Relaxed point defects in HoMoSiB2 (P21/m)

Each is one defect in a periodic cell, named by the atoms that it adds and removes. Nearby atoms may have rearranged, and its site needn't be the most stable one. Unless it was free, the lattice is the bulk crystal's, which may come from another functional.

One interstitial H atom (B8HHo4Mo4Si4), relaxed in r2SCAN with the lattice free:
21
Lattice="5.5737 3.2638 -0.0308 -11.1474 0 0.0615 3.6756 0 7.1448" pbc="T T T"
Si -1.946 0.778 0.232
Si -7.519 0.837 0.263
H -5.155 2.439 0.277
Ho -5.13 0.806 1.73
Ho 0.444 0.809 1.7
Mo -2.384 2.439 2.164
Mo 3.171 2.439 2.172
B -0.482 2.439 3.518
B 5.082 2.439 3.504
B -3.278 0.812 3.636
B 2.295 0.803 3.605
B -4.249 2.439 3.581
B 1.331 2.439 3.558
B -7.029 0.813 3.686
B -1.456 0.802 3.655
Mo -5.138 0.789 5.048
Mo 0.435 0.826 5.017
Ho -2.37 2.439 5.486
Ho 3.192 2.439 5.467
Si 0.121 2.439 6.95
Si 5.594 2.439 6.933
